Relaxed surfaces of Zr6RuBi2 (P-62m)

Miller indices refer to the conventional cell with roughly a = 8.0 Å, c = 3.7 Å. A slab's termination, or an adsorbate's site, needn't be the most stable one. Unless it was free, the lattice is the bulk crystal's, which may come from another functional.

A (10-10) slab (4 Bi, 2 Ru and 12 Zr atoms), relaxed in r2SCAN:
18
Lattice="3.6798 0 0 0 7.9859 0 0 0 27.4041" pbc="T T F"
Bi 1.84 0.046 7.855
Zr 0 5.628 7.95
Zr 1.84 2.909 8.648
Ru 0 4.003 10.053
Zr 0 0.73 10.298
Zr 1.84 5.999 10.323
Zr 1.84 3.004 11.878
Bi 1.84 0.02 12.622
Zr 0 5.605 12.992
Zr 0 1.612 14.412
Bi 1.84 4.013 14.782
Zr 1.84 6.996 15.526
Zr 1.84 2.006 17.081
Zr 0 4.723 17.106
Ru 0 0.01 17.351
Zr 1.84 6.902 18.756
Zr 0 1.635 19.454
Bi 1.84 4.039 19.549

A (11-20) slab (6 Bi, 3 Ru and 18 Zr atoms), relaxed in r2SCAN with the first 9 atoms held:
27
Lattice="3.6798 0 0 0 13.8319 0 0 0 25.8912" pbc="T T F"
Zr 1.84 6.916 11.493
Zr 0 4.172 11.846
Zr 0 9.66 11.846
Zr 0 0 12.605
Bi 1.84 2.305 13.43
Ru 0 6.916 13.43
Bi 1.84 11.527 13.43
Zr 1.84 5.239 14.398
Zr 1.84 8.593 14.398
Zr 1.84 0 7.538
Zr 0 2.567 8.147
Zr 0 11.265 8.147
Zr 0 6.916 9.113
Ru 0 0 9.313
Bi 1.84 4.617 9.349
Bi 1.84 9.215 9.349
Zr 1.84 1.711 10.461
Zr 1.84 12.121 10.461
Zr 1.84 0 15.487
Zr 0 2.751 15.81
Zr 0 11.081 15.81
Zr 0 6.916 16.425
Bi 1.84 4.678 17.504
Bi 1.84 9.154 17.504
Ru 0 0 17.611
Zr 1.84 1.705 18.181
Zr 1.84 12.126 18.181

A (21-30) slab (8 Bi, 4 Ru and 24 Zr atoms), relaxed in r2SCAN with the first 12 atoms held:
36
Lattice="3.6798 0 0 0 21.1286 0 0 0 26.1843" pbc="T T F"
Zr 0 19.644 11.151
Bi 1.84 6.037 11.317
Ru 0 1.509 12.188
Zr 0 11.45 12.728
Zr 0 15.691 12.686
Zr 1.84 3.339 12.822
Zr 1.84 8.689 12.9
Bi 1.84 18.11 13.06
Zr 1.84 0.045 13.456
Zr 0 6.061 13.765
Bi 1.84 13.583 13.931
Ru 0 9.055 14.802
Zr 1.84 15.147 7.597
Zr 0 17.646 7.796
Bi 1.84 19.837 8.66
Zr 0 12.486 8.819
Ru 0 14.979 9.372
Zr 1.84 17.004 10.196
Zr 1.84 1.225 10.322
Zr 0 3.846 10.398
Bi 1.84 10.592 10.362
Zr 0 8.261 10.572
Zr 1.84 13.668 10.929
Zr 0 2.128 15.155
Zr 0 19.02 15.313
Zr 1.84 10.978 15.456
Zr 1.84 16.256 15.523
Bi 1.84 4.542 15.774
Zr 1.84 7.689 16.029
Zr 0 13.614 16.386
Bi 1.84 0.109 16.605
Zr 0 9.9 17.567
Ru 0 16.682 17.598
Zr 1.84 18.466 17.834
Bi 1.84 12.144 18.467
Zr 1.84 15.155 18.52

A (11-21) slab (8 Bi, 4 Ru and 24 Zr atoms), relaxed in r2SCAN with the first 18 atoms held:
36
Lattice="8.7929 0 0 -2.0864 8.5418 0 0 0 24.5113" pbc="T T F"
Bi 5.936 0.095 10.206
Bi -1.316 5.789 10.206
Zr 5.958 3.145 10.485
Zr 1.641 6.534 10.485
Zr 3.19 1.346 10.862
Zr 0.551 3.418 10.862
Zr 0.101 0.129 11
Ru 3.08 3.923 11.559
Zr 4.73 6.024 11.599
Bi 7.476 2.056 12.912
Bi 0.224 7.751 12.912
Zr 7.498 5.106 13.191
Zr 3.181 8.495 13.191
Zr 4.73 3.308 13.568
Zr 2.091 5.379 13.568
Zr 1.641 2.09 13.706
Ru 4.62 5.884 14.265
Zr 6.27 7.985 14.305
Bi 5.938 3.743 7.293
Bi 2.228 6.657 7.293
Zr 4.402 1.175 7.98
Zr 0.097 4.555 7.98
Zr 7.905 1.545 8.329
Zr -0.375 8.046 8.329
Zr 5.224 6.653 8.436
Ru 1.567 1.995 8.821
Zr 3.265 4.159 8.93
Zr 6.708 1.829 15.721
Zr 0.186 6.95 15.721
Bi 3.826 1.096 16.085
Bi 0.157 3.977 16.085
Zr 3.151 4.014 16.122
Zr 6.176 5.14 16.104
Zr 3.528 7.22 16.104
Zr 0.881 1.123 16.728
Ru 6.148 7.83 16.814
